Relaxed structures: MgMoO4

In MgMoO4, one Mg atom in 4 was replaced by Sn or Pb. All runs used one cell of 24 atoms, in which the atoms and the lattice relaxed.

Sn substituting for Mg in MgMoO4 (P2/c), 1 in 4, relaxed in r2SCAN:
24
Lattice="-4.6744 0 -4.9367 4.7665 0 -5.0143 4.7205 -5.6761 -0.0388" pbc="T T T"
Mg 0.05 -1.014 -8.752
Mo 2.441 -3.8 -8.726
O 3.662 -5.031 -7.999
O 3.468 -2.251 -7.772
O 1.408 -3.433 -7.181
O 1.185 -0.683 -7.032
Sn 4.778 -4.721 -6.258
Mo 2.418 -1.789 -6.234
O 3.625 -0.685 -5.54
O -1.07 -0.683 -5.406
O -1.293 -3.433 -5.258
O 3.466 -3.449 -5.312
O 6.088 -2.251 -4.744
O 1.42 -2.237 -4.704
O 1.177 -4.953 -4.504
O 5.894 -5.031 -4.517
Mo 2.395 -3.899 -3.751
Mg 0.065 -1.014 -3.686
O 3.613 -4.953 -2.998
O 3.37 -2.237 -2.798
O 1.323 -3.449 -2.19
O 1.164 -0.685 -1.962
Mg 4.732 -4.644 -1.283
Mo 2.372 -1.789 -1.268

Sn substituting for Mg in MgMoO4 (P2/c), 1 in 4, relaxed in PBEsol:
24
Lattice="-4.6942 0 -4.9232 4.8164 0 -5.0288 4.7553 -5.6796 -0.0528" pbc="T T T"
Mg 0.082 -1.03 -8.781
Mo 2.485 -3.812 -8.734
O 3.709 -5.031 -8.082
O 3.517 -2.279 -7.773
O 1.468 -3.451 -7.161
O 1.227 -0.715 -7.059
Sn 4.832 -4.682 -6.273
Mo 2.432 -1.799 -6.244
O 3.658 -0.688 -5.575
O -1.074 -0.715 -5.381
O -1.315 -3.451 -5.279
O 3.479 -3.412 -5.286
O 6.146 -2.279 -4.773
O 1.43 -2.218 -4.708
O 5.955 -5.031 -4.464
O 1.209 -4.947 -4.503
Mo 2.423 -3.88 -3.758
Mg 0.071 -1.03 -3.659
O 3.638 -4.947 -3.014
O 3.417 -2.218 -2.809
O 1.368 -3.412 -2.231
O 1.189 -0.688 -1.942
Mg 4.771 -4.644 -1.297
Mo 2.415 -1.799 -1.273

Sn substituting for Mg in MgMoO4 (P2/c), 1 in 4, relaxed in HSE06:
24
Lattice="-4.6621 0 -4.916 4.7723 0 -5.0107 4.7172 -5.6661 -0.0473" pbc="T T T"
Mo 2.455 -3.785 -8.71
Mg 0.066 -1.021 -8.727
O 3.686 -5.004 -8.001
O 3.457 -2.244 -7.76
O 1.432 -3.425 -7.161
O 1.203 -0.685 -7.008
Sn 4.786 -4.712 -6.252
Mo 2.423 -1.793 -6.225
O 3.629 -0.711 -5.542
O -1.066 -0.685 -5.4
O 3.476 -3.449 -5.295
O -1.294 -3.425 -5.247
O 1.436 -2.234 -4.702
O 6.115 -2.244 -4.743
O 5.887 -5.004 -4.502
O 1.196 -4.931 -4.499
Mo 2.4 -3.89 -3.746
Mg 0.072 -1.021 -3.681
O 3.603 -4.931 -2.993
O 3.364 -2.234 -2.79
O 1.323 -3.449 -2.197
O 1.171 -0.711 -1.95
Mg 4.731 -4.614 -1.288
Mo 2.377 -1.793 -1.267

Pb substituting for Mg in MgMoO4 (P2/c), 1 in 4, relaxed in r2SCAN:
24
Lattice="-4.7576 0 -4.9544 4.9157 0 -5.0953 4.8367 -5.8108 -0.0704" pbc="T T T"
Mg 0.079 -1.147 -8.943
Mo 2.557 -3.98 -8.829
O 3.794 -5.181 -8.391
O 3.624 -2.421 -7.837
O 1.355 -0.854 -7.313
O 1.598 -3.592 -7.192
Pb 4.935 -4.679 -6.352
Mo 2.464 -1.834 -6.362
O 3.706 -0.715 -5.716
O -1.401 -3.592 -5.37
O 3.528 -3.308 -5.191
O -1.158 -0.854 -5.249
O 6.247 -2.421 -4.866
O 1.42 -2.174 -4.858
O 1.306 -4.985 -4.59
O 6.077 -5.181 -4.312
Mo 2.478 -3.919 -3.804
Mg 0.119 -1.147 -3.619
O 3.649 -4.985 -3.018
O 3.536 -2.174 -2.749
O 1.428 -3.308 -2.417
O 1.249 -0.715 -1.892
Mg 4.856 -4.729 -1.327
Mo 2.491 -1.834 -1.246

Pb substituting for Mg in MgMoO4 (P2/c), 1 in 4, relaxed in PBEsol:
24
Lattice="-4.7561 0 -4.9371 4.9207 0 -5.0838 4.8384 -5.7947 -0.0733" pbc="T T T"
Mg 0.085 -1.139 -8.922
Mo 2.563 -3.957 -8.805
O 3.806 -5.166 -8.376
O 3.624 -2.417 -7.825
O 1.349 -0.858 -7.284
O 1.607 -3.578 -7.166
Pb 4.941 -4.688 -6.336
Mo 2.475 -1.838 -6.342
O 3.717 -0.707 -5.714
O -1.402 -3.578 -5.36
O 3.537 -3.301 -5.198
O -1.143 -0.858 -5.242
O 6.258 -2.417 -4.848
O 1.44 -2.175 -4.825
O 1.306 -4.965 -4.57
O 6.077 -5.166 -4.296
Mo 2.481 -3.89 -3.794
Mg 0.121 -1.139 -3.604
O 3.656 -4.965 -3.019
O 3.521 -2.175 -2.764
O 1.425 -3.301 -2.391
O 1.245 -0.707 -1.875
Mg 4.859 -4.712 -1.326
Mo 2.487 -1.838 -1.247

Pb substituting for Mg in MgMoO4 (P2/c), 1 in 4, relaxed in HSE06:
24
Lattice="-4.7635 0 -4.9231 4.9275 0 -5.0686 4.8455 -5.8557 -0.0728" pbc="T T T"
Mo 2.566 -4.025 -8.779
O 3.794 -5.208 -8.353
O 3.632 -2.452 -7.795
O 1.376 -0.89 -7.284
O 1.62 -3.616 -7.16
Pb 4.948 -4.705 -6.318
Mo 2.485 -1.852 -6.347
O 3.706 -0.74 -5.699
O -1.415 -3.616 -5.329
O 3.55 -3.312 -5.157
O -1.171 -0.89 -5.206
O 6.264 -2.452 -4.84
O 1.445 -2.188 -4.849
O 1.336 -4.966 -4.574
O 6.102 -5.208 -4.282
Mg 4.821 -1.226 -3.968
Mo 2.484 -3.912 -3.783
Mg 0.148 -1.226 -3.599
O 3.633 -4.966 -2.993
O 3.523 -2.188 -2.718
O 1.418 -3.312 -2.41
O 1.263 -0.74 -1.868
Mg 4.866 -4.726 -1.322
Mo 2.483 -1.852 -1.22
